Relaxed point defects in AgGeCuZnTe4 (I-4)

Each is one defect in a periodic cell, named by the atoms that it adds and removes. Nearby atoms may have rearranged, and its site needn't be the most stable one. Unless it was free, the lattice is the bulk crystal's, which may come from another functional.

One Te vacancy (Ag6Cu6Ge6Te23Zn6, charge -2), relaxed in r2SCAN+rVV10:
47
Lattice="3.0859 -9.2576 -5.9431 3.0859 9.2576 -5.9431 9.2576 -3.0859 5.9431" pbc="T T T"
Cu 6.163 -3.164 -8.9
Zn 9.443 -0.227 -8.698
Cu 5.834 3.248 -8.648
Te 7.533 -1.483 -7.567
Te 4.788 -4.726 -7.451
Te 4.633 1.438 -7.467
Ag 9.397 -2.924 -6.093
Ag 3.147 -3.08 -6.004
Ge 6.166 0.011 -5.876
Ag 3.106 3.162 -5.91
Ge 5.891 -6.49 -5.668
Ag 9.249 3.106 -5.614
Te 7.756 -4.706 -4.764
Te 10.878 -1.388 -4.39
Te 4.713 4.778 -4.4
Te 13.817 -4.779 -4.297
Te 4.679 -1.504 -4.342
Te 7.649 1.435 -4.244
Cu 9.162 -6.108 -3.169
Zn 6.319 -3.266 -3.165
Zn 12.241 -3.136 -2.975
Cu 3.135 0.02 -2.986
Cu 9.28 -0.042 -2.916
Zn 6.078 3.126 -2.901
Te 4.878 -5.05 -1.868
Te 7.495 -7.452 -1.752
Te 10.639 -4.689 -1.593
Te 7.782 -1.649 -1.602
Te 10.729 1.611 -1.577
Te 7.894 4.629 -1.64
Te 10.797 -10.658 -1.489
Te 4.503 1.609 -1.519
Te 1.709 -1.451 -1.442
Ge 3.301 -3.266 -0.204
Ag 12.052 5.94 -0.174
Ge 9.172 -9.034 -0.11
Ag 6.191 0.003 -0.072
Ge 9.291 -3.08 -0.023
Ge 9.231 3.075 -0.001
Te 4.64 -1.628 1.534
Te 10.815 -1.621 1.546
Te 10.788 -7.69 1.587
Te 7.793 -4.45 1.624
Te 7.716 1.611 1.558
Cu 6.265 -2.938 3.012
Zn 9.334 0.052 2.979
Zn 9.362 -6.033 3.054

One Cu vacancy (Ag6Cu5Ge6Te24Zn6, charge -1), relaxed in r2SCAN+rVV10:
47
Lattice="3.0859 -9.2576 -5.9431 3.0859 9.2576 -5.9431 9.2576 -3.0859 5.9431" pbc="T T T"
Cu 6.165 -3.085 -8.931
Te 4.875 1.525 -7.616
Te 4.736 -4.655 -7.488
Te 7.628 -1.544 -7.506
Ag 9.286 -3.09 -5.951
Ge 6.134 -0.03 -5.967
Ag 3.189 3.014 -6.025
Ge 6.178 -6.213 -5.924
Ag 3.144 -9.155 -5.842
Te 7.709 -4.713 -4.393
Te 13.859 -4.7 -4.374
Te 4.647 -1.48 -4.367
Te 10.827 -1.46 -4.37
Te 7.684 1.444 -4.417
Te 4.657 4.73 -4.404
Te 4.617 -7.454 -4.261
Zn 6.106 -9.223 -3.022
Cu 9.242 -6.169 -2.958
Cu 3.066 -0.017 -2.983
Cu 9.25 0.015 -2.989
Zn 6.176 3.077 -2.999
Zn 6.154 -3.143 -2.928
Zn 12.37 -3.059 -2.896
Te 4.372 -4.62 -1.689
Te 7.776 -7.737 -1.565
Te 7.81 -1.582 -1.581
Te 4.541 1.549 -1.583
Te 10.727 1.555 -1.573
Te 7.822 4.588 -1.58
Te 10.702 -10.76 -1.535
Te 10.726 -4.629 -1.539
Te 1.591 -1.525 -1.53
Ag 6.079 -6.089 -0.085
Ge 9.253 -9.209 0.032
Ge 3.111 -3.07 -0.036
Ge 9.264 -3.088 -0.001
Ag 6.185 -0.007 0.007
Ge 9.282 3.077 -0.004
Ag 12.282 -6.262 0.087
Te 7.716 -4.537 1.544
Te 10.8 -1.613 1.54
Te 4.592 -1.617 1.58
Te 7.741 1.644 1.575
Te 10.8 -7.935 1.687
Zn 9.294 -6.177 2.917
Cu 6.179 -3.066 2.972
Zn 9.267 0.001 2.987

One Zn vacancy (Ag6Cu6Ge6Te24Zn5, charge -2), relaxed in r2SCAN+rVV10:
47
Lattice="3.0859 -9.2576 -5.9431 3.0859 9.2576 -5.9431 9.2576 -3.0859 5.9431" pbc="T T T"
Cu 6.203 -3.181 -9.009
Zn 9.248 -0.036 -8.909
Cu 6.153 3.094 -8.863
Te 4.697 -4.655 -7.502
Te 7.618 -1.588 -7.528
Te 4.746 1.5 -7.422
Ag 9.383 -3.197 -6.058
Ge 6.173 -6.252 -6.001
Ge 6.295 -0.011 -5.885
Ge 12.33 -0.003 -5.944
Ge 6.108 6.181 -5.902
Ag 9.154 2.99 -5.811
Ag 3.208 3.186 -5.792
Te 4.628 -7.618 -4.35
Te 7.668 -4.724 -4.436
Te 13.878 -4.732 -4.363
Te 10.808 -1.478 -4.394
Te 4.654 -1.448 -4.391
Te 7.51 1.516 -4.187
Te 4.885 4.67 -4.213
Cu 9.22 -6.182 -3.006
Zn 6.167 -3.099 -2.983
Cu 9.256 0.073 -3.036
Zn 12.383 -3.072 -2.946
Cu 3.169 0.058 -2.918
Zn 12.307 3.098 -2.931
Cu 9.139 6.158 -2.922
Te 7.735 4.386 -1.759
Te 4.608 1.783 -1.742
Te 10.672 -10.776 -1.592
Te 10.687 -4.611 -1.587
Te 1.652 -1.531 -1.59
Te 7.817 -1.548 -1.594
Te 7.763 -7.72 -1.536
Te 4.533 -4.588 -1.518
Te 10.751 1.53 -1.493
Ag 6.086 0.114 -0.14
Ge 9.244 3.158 -0.062
Ag 12.332 -12.337 -0.005
Ag 12.324 -6.172 0.008
Ge 9.236 -3.086 -0.002
Te 4.633 -1.573 1.5
Te 7.737 1.647 1.515
Te 10.755 -7.805 1.594
Te 7.693 -4.518 1.588
Te 10.796 -1.647 1.566
Zn 9.258 0.014 2.942

One Ge vacancy (Ag6Cu6Ge5Te24Zn6, charge -4), loosely relaxed in r2SCAN+rVV10:
47
Lattice="3.0859 -9.2576 -5.9431 3.0859 9.2576 -5.9431 9.2576 -3.0859 5.9431" pbc="T T T"
Ag 6.157 -0.01 -11.784
Cu 6.328 -3.058 -8.857
Cu 6.021 3.097 -8.89
Zn 9.197 -0.206 -8.847
Te 4.758 -4.637 -7.503
Te 7.517 -1.392 -7.391
Te 4.839 1.416 -7.421
Ag 9.158 -3.054 -6.047
Ag 3.197 3.025 -6.022
Ge 6.178 -6.225 -5.936
Ag 3.155 -2.978 -5.898
Ge 12.315 0.015 -5.941
Ge 6.188 6.112 -5.939
Ag 9.203 2.972 -5.824
Te 4.765 -1.316 -4.508
Te 7.546 1.293 -4.518
Te 7.647 -4.696 -4.368
Te 10.751 -1.426 -4.418
Te 4.694 4.68 -4.352
Te 4.65 -7.602 -4.293
Te 13.862 -4.717 -4.231
Zn 5.966 -3.008 -3.066
Zn 6.361 2.989 -3.074
Cu 9.238 -6.143 -2.974
Cu 3.115 -0.13 -3.017
Cu 9.208 0.124 -3.036
Cu 9.259 6.167 -2.969
Zn 12.381 -2.842 -2.904
Zn 12.329 3.066 -2.94
Te 7.816 -1.584 -1.664
Te 10.735 -10.776 -1.557
Te 7.787 -7.762 -1.61
Te 4.539 -4.662 -1.564
Te 10.722 -4.551 -1.605
Te 4.524 1.566 -1.647
Te 1.617 -1.577 -1.511
Te 10.706 1.542 -1.517
Te 7.802 4.608 -1.536
Ag 6.212 0.023 -0.088
Ge 9.237 -3.073 -0.026
Ge 9.321 3.147 0.021
Te 10.78 -7.738 1.506
Te 4.656 -1.632 1.504
Te 7.723 -4.569 1.559
Te 10.804 -1.653 1.56
Te 7.748 1.656 1.552
Zn 9.312 0.012 2.957

One Ge vacancy (Ag6Cu6Ge5Te24Zn6, charge -2, atomic moments summing to 1.4 μB), relaxed in r2SCAN+rVV10:
47
Lattice="3.0859 -9.2576 -5.9431 3.0859 9.2576 -5.9431 9.2576 -3.0859 5.9431" pbc="T T T"
Ag 6.163 -0.008 -11.818
Cu 6.279 -3.084 -8.887
Cu 6.077 3.072 -8.868
Zn 9.164 -0.146 -8.83
Te 4.745 -4.653 -7.504
Te 7.444 -1.41 -7.417
Te 4.867 1.373 -7.442
Ag 9.169 -3.017 -6.024
Ag 3.197 3.021 -6.015
Ge 6.189 -6.213 -5.943
Ag 3.145 -3.013 -5.892
Ge 6.181 6.162 -5.936
Ag 9.178 2.975 -5.822
Te 4.752 -1.336 -4.471
Te 7.491 1.261 -4.525
Te 7.668 -4.696 -4.377
Te 10.784 -1.42 -4.4
Te 4.702 4.684 -4.364
Te 4.652 -7.607 -4.32
Te 13.869 -4.736 -4.293
Cu 9.213 0.133 -3.067
Zn 6.375 3.009 -3.063
Cu 9.224 -6.155 -2.961
Zn 6.049 -3.025 -3.04
Cu 3.128 -0.063 -3.014
Zn 12.344 3.088 -2.957
Zn 12.387 -2.95 -2.911
Te 10.724 -10.788 -1.565
Te 7.772 -7.758 -1.572
Te 10.716 -4.583 -1.583
Te 7.832 -1.555 -1.649
Te 4.555 1.587 -1.634
Te 4.535 -4.633 -1.549
Te 1.64 -1.546 -1.549
Te 10.723 1.548 -1.549
Te 7.802 4.63 -1.536
Ag 6.195 0.008 -0.063
Ge 9.253 -9.252 -0.004
Ge 9.247 -3.064 -0.027
Ge 9.293 3.118 0.014
Te 10.8 -7.775 1.548
Te 7.729 -4.542 1.547
Te 4.626 -1.606 1.544
Te 10.801 -1.632 1.555
Te 7.731 1.652 1.56
Cu 6.164 -3.088 2.96
Zn 9.277 0.011 2.966

One Ge vacancy (Ag6Cu6Ge5Te24Zn6, charge -3, atomic moments summing to 0.7 μB), loosely relaxed in r2SCAN+rVV10:
47
Lattice="3.0859 -9.2576 -5.9431 3.0859 9.2576 -5.9431 9.2576 -3.0859 5.9431" pbc="T T T"
Ag 6.155 -0.006 -11.808
Cu 6.302 -3.07 -8.889
Zn 9.157 -0.141 -8.867
Cu 6.048 3.091 -8.894
Te 4.752 -4.63 -7.499
Te 4.885 1.386 -7.454
Te 7.456 -1.375 -7.43
Ge 6.205 -6.207 -5.96
Ag 9.141 -3.009 -6.012
Ag 3.211 3 -6.001
Ag 3.161 -2.987 -5.871
Ge 12.319 0.015 -5.943
Ge 6.181 6.134 -5.933
Ag 9.201 2.994 -5.838
Te 4.781 -1.307 -4.521
Te 7.579 1.298 -4.513
Te 7.645 -4.681 -4.367
Te 10.772 -1.43 -4.394
Te 4.65 -7.578 -4.339
Te 13.86 -4.735 -4.28
Te 4.706 4.668 -4.349
Zn 5.955 -3.004 -3.06
Zn 6.383 2.983 -3.059
Cu 9.232 -6.132 -2.974
Cu 3.128 -0.135 -3.023
Cu 9.223 0.105 -3.019
Cu 9.256 6.162 -2.97
Zn 12.396 -2.924 -2.908
Zn 12.333 3.073 -2.937
Te 7.81 -1.587 -1.656
Te 4.537 1.559 -1.653
Te 10.727 -10.774 -1.563
Te 7.778 -7.753 -1.605
Te 4.532 -4.647 -1.552
Te 10.723 -4.571 -1.581
Te 1.622 -1.568 -1.52
Te 10.722 1.533 -1.517
Te 7.79 4.628 -1.521
Ag 6.198 0.004 -0.073
Ge 9.235 -3.071 -0.018
Ge 9.291 3.116 0.024
Te 10.781 -7.748 1.521
Te 4.632 -1.62 1.538
Te 7.724 -4.567 1.561
Te 10.811 -1.66 1.564
Te 7.732 1.645 1.565
Zn 9.312 0.011 2.964

One Ge vacancy (Ag6Cu6Ge5Te24Zn6, charge -1, atomic moments summing to 0.7 μB), relaxed in r2SCAN+rVV10:
47
Lattice="3.0859 -9.2576 -5.9431 3.0859 9.2576 -5.9431 9.2576 -3.0859 5.9431" pbc="T T T"
Ag 6.16 -0.008 -11.837
Cu 6.274 -3.085 -8.903
Cu 6.081 3.057 -8.872
Zn 9.143 -0.115 -8.838
Te 4.747 -4.645 -7.509
Te 4.901 1.35 -7.452
Te 7.402 -1.385 -7.439
Ag 9.151 -2.998 -6.028
Ag 3.203 3.005 -6.019
Ge 6.202 -6.197 -5.946
Ag 3.152 -3.012 -5.894
Ag 9.175 2.983 -5.853
Ge 6.183 6.167 -5.927
Te 4.763 -1.316 -4.474
Te 7.506 1.265 -4.512
Te 4.648 -7.595 -4.351
Te 7.675 -4.676 -4.374
Te 10.783 -1.421 -4.399
Te 4.699 4.675 -4.372
Te 13.871 -4.744 -4.317
Cu 9.224 -6.153 -2.961
Zn 6.043 -3.015 -3.023
Cu 3.133 -0.068 -3.006
Cu 9.218 0.117 -3.048
Zn 6.371 3.013 -3.044
Zn 12.398 -2.975 -2.911
Zn 12.351 3.086 -2.945
Te 10.723 -10.787 -1.567
Te 7.773 -7.758 -1.573
Te 4.528 -4.63 -1.551
Te 10.717 -4.588 -1.58
Te 7.832 -1.563 -1.637
Te 4.556 1.589 -1.632
Te 1.645 -1.545 -1.547
Te 10.725 1.543 -1.549
Te 7.802 4.64 -1.535
Ag 6.177 -0.01 -0.065
Ge 9.261 -9.251 0
Ge 9.25 -3.071 -0.009
Ge 9.276 3.103 0.023
Te 10.811 -7.773 1.555
Te 7.727 -4.553 1.554
Te 4.618 -1.605 1.567
Te 10.815 -1.635 1.557
Te 7.717 1.638 1.558
Cu 6.168 -3.092 2.96
Zn 9.276 0.011 2.974

One interstitial Te atom (Ag6Cu6Ge6Te25Zn6, charge -2), loosely relaxed in r2SCAN+rVV10:
49
Lattice="3.0859 -9.2576 -5.9431 3.0859 9.2576 -5.9431 9.2576 -3.0859 5.9431" pbc="T T T"
Cu 6.126 -2.312 -9.775
Cu 6.161 3.032 -8.821
Zn 9.451 -0.167 -8.711
Te 7.501 -1.637 -7.664
Te 4.918 -4.891 -7.432
Te 4.668 1.507 -7.435
Ag 9.233 -3.202 -6.11
Ag 3.278 -3.241 -5.983
Ge 6.203 -0.051 -5.979
Ge 6.249 -6.327 -5.759
Ge 12.321 -0.042 -5.808
Ag 9.089 3.223 -5.612
Te 13.546 -4.083 -5.001
Te 4.414 4.941 -4.549
Te 4.703 -1.508 -4.384
Te 10.612 -1.452 -4.421
Te 7.839 -4.813 -4.343
Te 7.406 1.554 -4.273
Te 4.837 -7.663 -4.056
Te 12.792 -6.615 -4.082
Te 10.162 -8.341 -3.674
Cu 9.105 0.105 -3.057
Zn 6.22 -3.202 -3.017
Zn 12.265 -2.957 -2.995
Cu 3.193 0.043 -3.023
Zn 5.841 3.433 -2.958
Cu 9.053 -6.272 -2.627
Te 10.839 1.552 -1.852
Te 7.837 4.616 -1.797
Te 10.833 -4.74 -1.589
Te 4.589 -4.644 -1.552
Te 7.914 -1.711 -1.636
Te 1.863 -1.622 -1.626
Te 4.599 1.573 -1.549
Te 10.789 -10.992 -1.164
Te 7.58 -7.74 -1.146
Ge 8.611 2.256 -0.595
Ag 6.809 0.433 -0.424
Ag 12.204 0.019 -0.063
Ge 9.406 -3.154 -0.023
Ge 3.309 -3.026 0.131
Ag 0.621 -0.203 0.268
Te 4.973 -1.313 1.518
Te 10.892 -7.852 1.568
Te 7.84 -4.455 1.619
Te 10.782 -1.615 1.607
Zn 9.416 -6.124 2.894
Cu 6.285 -2.927 2.991
Zn 9.24 -0.221 3.288

One interstitial Te atom (Ag6Cu6Ge6Te25Zn6, charge -1, atomic moments summing to 0.7 μB), loosely relaxed in r2SCAN+rVV10:
49
Lattice="3.0859 -9.2576 -5.9431 3.0859 9.2576 -5.9431 9.2576 -3.0859 5.9431" pbc="T T T"
Cu 6.126 -2.264 -9.723
Zn 9.402 -0.134 -8.798
Cu 6.147 3.1 -8.835
Te 7.523 -1.607 -7.641
Te 4.989 -4.827 -7.465
Te 4.7 1.535 -7.446
Ag 9.224 -3.233 -6.124
Ag 3.277 -3.234 -6.024
Ge 6.213 -0.025 -5.98
Ge 6.285 -6.284 -5.774
Ge 12.289 -0.039 -5.816
Ag 9.081 3.206 -5.617
Te 13.58 -4.038 -5.013
Te 4.42 4.945 -4.476
Te 4.744 -1.535 -4.411
Te 10.614 -1.479 -4.449
Te 7.876 -4.818 -4.307
Te 7.426 1.54 -4.253
Te 4.803 -7.594 -4.107
Te 12.67 -6.569 -4.134
Te 10.32 -8.308 -3.491
Cu 9.169 0.094 -3.101
Zn 6.287 -3.154 -2.984
Zn 12.295 -2.914 -3.008
Cu 3.271 0.005 -3.015
Zn 5.871 3.395 -2.922
Cu 9.048 -6.254 -2.561
Te 10.829 1.533 -1.806
Te 1.819 -1.615 -1.681
Te 7.863 4.559 -1.746
Te 10.845 -4.685 -1.59
Te 7.937 -1.633 -1.595
Te 4.605 -4.63 -1.549
Te 4.626 1.549 -1.505
Te 10.731 -10.971 -1.262
Te 7.543 -7.766 -1.18
Ge 8.53 2.156 -0.612
Ag 6.674 0.309 -0.134
Ge 3.175 -3.091 0.02
Ge 9.405 -3.135 -0.02
Ag 12.263 0.028 -0.038
Ag 0.65 -0.182 0.241
Te 4.759 -1.493 1.412
Te 10.863 -7.826 1.528
Te 7.811 -4.437 1.592
Te 10.864 -1.658 1.598
Zn 9.342 -6.135 2.861
Cu 6.201 -2.935 2.944
Zn 9.433 -0.281 3.321

One interstitial Ag atom (Ag7Cu6Ge6Te24Zn6, charge +1), relaxed in r2SCAN+rVV10:
49
Lattice="3.0859 -9.2576 -5.9431 3.0859 9.2576 -5.9431 9.2576 -3.0859 5.9431" pbc="T T T"
Cu 6.172 -3.048 -8.925
Zn 9.215 0.048 -8.858
Cu 6.138 3.104 -8.906
Te 4.756 -4.602 -7.48
Te 7.606 -1.511 -7.492
Te 4.71 1.537 -7.491
Ge 6.152 6.159 -5.966
Ag 3.158 -9.279 -5.894
Ge 6.173 -6.149 -5.919
Ag 3.087 -3.087 -5.91
Ag 9.265 -3.064 -5.942
Ge 6.161 0.011 -5.938
Ge 12.291 0.036 -5.884
Ag 9.213 3.078 -5.939
Te 4.642 -7.581 -4.352
Te 7.693 -4.685 -4.375
Te 13.87 -4.694 -4.376
Te 4.635 -1.425 -4.37
Te 7.675 1.455 -4.362
Te 4.633 4.75 -4.377
Te 10.778 -1.431 -4.34
Cu 9.212 -6.16 -2.977
Zn 6.141 -3.073 -2.977
Zn 12.362 -3.046 -2.991
Cu 3.059 0.002 -2.976
Zn 6.187 3.131 -3.006
Cu 9.21 0.014 -2.939
Zn 12.33 3.071 -2.932
Te 10.773 -4.661 -1.637
Te 4.524 -4.606 -1.573
Te 1.63 -1.564 -1.573
Te 4.484 1.64 -1.636
Te 10.685 1.558 -1.556
Te 7.807 4.629 -1.568
Te 7.798 -7.72 -1.549
Te 7.808 -1.598 -1.539
Te 10.717 -10.758 -1.447
Ge 9.331 -3.189 -0.059
Ag 12.335 0.018 0.013
Ag 6.019 0.145 -0.033
Ge 9.282 3.123 -0.019
Te 7.737 -4.574 1.547
Ag 7.631 -1.426 1.505
Te 10.763 -7.783 1.587
Te 4.523 -1.613 1.586
Te 10.767 -1.641 1.555
Te 7.745 1.692 1.574
Cu 6.179 -3.074 2.988
Zn 9.294 0.072 3.076

One interstitial Ge atom (Ag6Cu6Ge7Te24Zn6, charge +2), relaxed in r2SCAN+rVV10:
49
Lattice="3.0859 -9.2576 -5.9431 3.0859 9.2576 -5.9431 9.2576 -3.0859 5.9431" pbc="T T T"
Ag 6.233 -0.045 -11.823
Cu 6.17 -3.075 -8.931
Cu 6.128 3.102 -8.911
Zn 9.159 0.123 -8.802
Te 4.737 -4.615 -7.493
Te 7.598 -1.526 -7.505
Te 4.714 1.541 -7.489
Ag 9.266 -3.059 -5.952
Ge 6.164 6.119 -5.998
Ge 6.167 -6.144 -5.927
Ag 3.096 -3.083 -5.921
Ge 6.161 0.004 -5.944
Ge 12.258 0.06 -5.856
Ag 3.08 3.099 -5.924
Ag 9.22 3.088 -5.944
Te 4.622 -7.574 -4.37
Te 7.704 -4.689 -4.391
Te 13.867 -4.714 -4.366
Te 4.654 -1.442 -4.372
Te 7.685 1.453 -4.38
Te 4.651 4.75 -4.381
Te 10.783 -1.458 -4.335
Cu 9.221 -6.132 -2.976
Zn 6.159 -3.089 -2.989
Zn 12.373 -3.053 -2.973
Cu 3.106 -0.018 -2.968
Cu 9.234 0.024 -2.973
Zn 6.193 3.114 -3.02
Zn 12.372 3.068 -2.893
Te 7.809 -7.697 -1.554
Te 4.545 -4.623 -1.597
Te 10.767 -4.648 -1.616
Te 1.656 -1.553 -1.556
Te 7.825 -1.574 -1.567
Te 4.494 1.643 -1.629
Te 10.702 1.554 -1.566
Te 7.791 4.624 -1.577
Te 10.683 -10.763 -1.411
Ge 9.348 -3.15 -0.044
Ag 6.035 0.165 -0.001
Ge 9.302 3.131 -0.045
Ge 7.439 -1.456 1.535
Te 10.768 -7.774 1.578
Te 7.754 -4.582 1.556
Te 10.81 -1.655 1.579
Te 4.473 -1.583 1.598
Te 7.757 1.718 1.575
Cu 6.144 -3.06 2.97
Zn 9.304 0.029 3.041

One interstitial Ge atom (Ag6Cu6Ge7Te24Zn6, charge +1, atomic moments summing to 0.6 μB), loosely relaxed in r2SCAN+rVV10:
49
Lattice="3.0859 -9.2576 -5.9431 3.0859 9.2576 -5.9431 9.2576 -3.0859 5.9431" pbc="T T T"
Cu 6.178 -3.079 -8.917
Cu 6.124 3.072 -8.948
Zn 9.221 0.093 -8.826
Te 7.615 -1.514 -7.511
Te 4.711 1.532 -7.499
Te 4.736 -4.59 -7.449
Ag 9.262 -3.067 -5.958
Ag 9.178 3.095 -5.958
Ge 6.131 6.12 -5.979
Ge 6.178 -6.135 -5.915
Ag 3.079 -3.06 -5.888
Ge 6.166 0.004 -5.949
Ge 12.267 0.025 -5.883
Ag 3.216 9.162 -5.871
Te 4.655 -7.594 -4.372
Te 7.726 -4.695 -4.373
Te 13.894 -4.691 -4.351
Te 4.669 -1.439 -4.36
Te 7.677 1.453 -4.372
Te 4.594 4.696 -4.383
Te 10.774 -1.463 -4.331
Cu 9.233 -6.16 -2.955
Zn 6.166 -3.106 -2.976
Zn 12.358 -3.068 -2.97
Cu 3.1 -0.011 -2.988
Cu 9.22 0.014 -2.967
Zn 6.18 3.127 -3.022
Zn 12.339 3.069 -2.954
Te 4.51 -4.631 -1.624
Te 10.748 -4.636 -1.592
Te 1.639 -1.577 -1.622
Te 10.69 1.569 -1.584
Te 4.476 1.657 -1.638
Te 7.792 4.637 -1.593
Te 7.796 -7.692 -1.53
Te 7.806 -1.567 -1.547
Te 10.746 -10.804 -1.384
Ag 6.053 0.2 -0.059
Ge 9.315 -3.12 -0.01
Ag 12.313 0.003 -0.024
Ge 9.306 3.153 -0.031
Te 7.719 -4.583 1.533
Te 10.757 -7.799 1.565
Te 4.541 -1.551 1.568
Te 10.811 -1.628 1.586
Ge 7.415 -1.357 1.624
Te 7.77 1.704 1.581
Cu 6.168 -3.056 2.977
Zn 9.337 0.037 3.078

Te in place of one Ag atom (Ag5Cu6Ge6Te25Zn6, charge +3), loosely relaxed in r2SCAN+rVV10:
48
Lattice="3.0859 -9.2576 -5.9431 3.0859 9.2576 -5.9431 9.2576 -3.0859 5.9431" pbc="T T T"
Cu 6.2 -3.099 -8.921
Cu 6.133 3.095 -8.908
Zn 9.275 -0.088 -8.811
Te 4.712 -4.631 -7.514
Te 7.592 -1.549 -7.481
Te 4.721 1.524 -7.509
Ge 6.249 -6.119 -6.034
Ag 3.093 -3.056 -5.946
Ag 9.259 -3.104 -5.941
Ge 6.162 0.008 -5.944
Ge 12.265 0.046 -5.878
Ag 3.086 3.069 -5.938
Ag 9.242 3.101 -5.923
Ge 6.23 6.08 -5.854
Te 7.685 -4.72 -4.354
Te 4.657 -1.454 -4.384
Te 10.768 -1.453 -4.367
Te 7.689 1.454 -4.398
Te 4.631 4.685 -4.363
Te 4.751 -7.514 -4.29
Te 13.727 -4.844 -4.262
Cu 9.237 -6.157 -2.974
Zn 6.182 -3.054 -2.964
Cu 3.117 0.005 -2.982
Cu 9.224 0.014 -2.989
Zn 12.289 3.034 -3.023
Zn 6.177 3.055 -2.989
Cu 9.215 6.155 -2.999
Zn 12.276 -3.004 -2.907
Te 10.552 -10.617 -1.699
Te 1.805 -1.722 -1.655
Te 7.796 -7.712 -1.574
Te 4.534 -4.607 -1.596
Te 10.696 -4.617 -1.565
Te 7.813 -1.554 -1.563
Te 4.566 1.535 -1.567
Te 10.72 1.516 -1.588
Te 7.778 4.608 -1.587
Ge 9.222 3.03 -0.111
Ge 9.259 -3.081 -0.009
Ag 6.213 0.006 0.014
Te 12.333 6.166 -0.001
Te 10.797 -7.801 1.54
Te 7.741 -4.522 1.568
Te 10.801 -1.661 1.564
Te 4.612 -1.606 1.564
Te 7.742 1.675 1.584
Zn 9.348 0.037 2.882

Te in place of one Ag atom (Ag5Cu6Ge6Te25Zn6, charge +1), loosely relaxed in r2SCAN+rVV10:
48
Lattice="3.0859 -9.2576 -5.9431 3.0859 9.2576 -5.9431 9.2576 -3.0859 5.9431" pbc="T T T"
Cu 6.27 -3.139 -8.959
Zn 9.304 -0.066 -8.917
Te 4.76 -4.641 -7.515
Te 7.63 -1.535 -7.538
Te 4.763 1.508 -7.522
Ge 6.278 -6.144 -6.01
Ag 3.102 -3.078 -5.956
Ag 9.29 -3.085 -5.984
Ge 6.178 -0.032 -5.947
Ag 9.258 3.141 -5.829
Te 14.791 -2.604 -5.653
Te 7.742 -4.691 -4.4
Te 4.649 -1.462 -4.37
Te 10.837 -1.461 -4.42
Te 7.716 1.403 -4.391
Te 4.692 4.66 -4.429
Te 4.775 -7.519 -4.334
Te 13.708 -4.915 -4.263
Cu 9.239 -6.166 -2.971
Cu 3.109 -6.145 -2.951
Zn 6.193 -3.08 -2.989
Cu 9.278 -0.043 -3.004
Zn 6.186 3.02 -3.018
Cu 9.196 6.085 -3.025
Zn 12.307 -3.04 -2.913
Cu 3.076 -0.083 -2.913
Te 10.45 -10.524 -1.807
Te 7.699 -7.637 -1.57
Te 4.623 -4.647 -1.572
Te 10.686 -4.608 -1.552
Te 7.825 -1.574 -1.569
Te 4.564 1.52 -1.593
Te 10.74 1.514 -1.618
Te 7.786 4.558 -1.589
Te 1.669 -1.589 -1.429
Ge 3.131 -3.168 -0.06
Ge 9.221 2.977 -0.094
Ge 9.168 -9.113 0.009
Ge 9.243 -3.099 0.018
Ag 6.178 -0.04 0.005
Ag 12.343 -0.045 -0.014
Te 4.594 -1.687 1.525
Te 10.813 -7.796 1.57
Te 7.8 -4.551 1.644
Te 10.83 -1.698 1.569
Te 7.714 1.615 1.57
Zn 9.401 0.043 2.853
Zn 9.368 -6.16 3.047

Te in place of one Cu atom (Ag6Cu5Ge6Te25Zn6, charge +3), relaxed in r2SCAN+rVV10:
48
Lattice="3.0859 -9.2576 -5.9431 3.0859 9.2576 -5.9431 9.2576 -3.0859 5.9431" pbc="T T T"
Te 6.131 3.056 -8.953
Cu 6.142 -3.072 -8.928
Zn 9.338 -0.121 -8.766
Te 4.72 -4.67 -7.55
Te 7.609 -1.58 -7.501
Te 4.47 1.257 -7.287
Ge 6.261 -6.105 -6.026
Ag 3.234 -2.998 -6.031
Ge 12.295 -0.052 -6.015
Ag 9.285 -3.107 -5.93
Ge 6.26 -0.08 -5.862
Ge 6.084 6.239 -5.856
Ag 9.325 3.007 -5.847
Te 4.884 -7.888 -4.595
Te 7.715 -4.73 -4.359
Te 13.868 -4.734 -4.405
Te 10.795 -1.413 -4.377
Te 4.649 -1.441 -4.318
Te 7.687 1.465 -4.337
Te 4.632 4.725 -4.336
Zn 12.221 -3.195 -3.131
Cu 9.25 -6.195 -2.987
Zn 6.274 -3.019 -3.038
Cu 3.09 0.044 -2.967
Cu 9.24 0.011 -2.965
Zn 6.169 3.101 -2.953
Cu 9.229 6.177 -2.958
Zn 12.213 3.168 -2.86
Te 10.711 -10.771 -1.609
Te 7.79 -7.723 -1.577
Te 10.68 -4.637 -1.575
Te 1.656 -1.565 -1.612
Te 4.569 1.552 -1.575
Te 7.806 4.605 -1.568
Te 7.829 -1.546 -1.532
Te 10.69 1.538 -1.549
Te 4.73 -4.45 -1.35
Ag 12.276 6.125 -0.081
Ge 9.274 -3.089 0.004
Ag 6.2 0.02 0.012
Ge 9.246 3.084 -0.016
Ag 12.303 0.065 0.074
Te 10.572 -7.484 1.312
Te 7.71 -4.497 1.573
Te 4.638 -1.618 1.558
Te 10.774 -1.636 1.581
Te 7.738 1.654 1.561
Zn 9.245 0.012 2.921
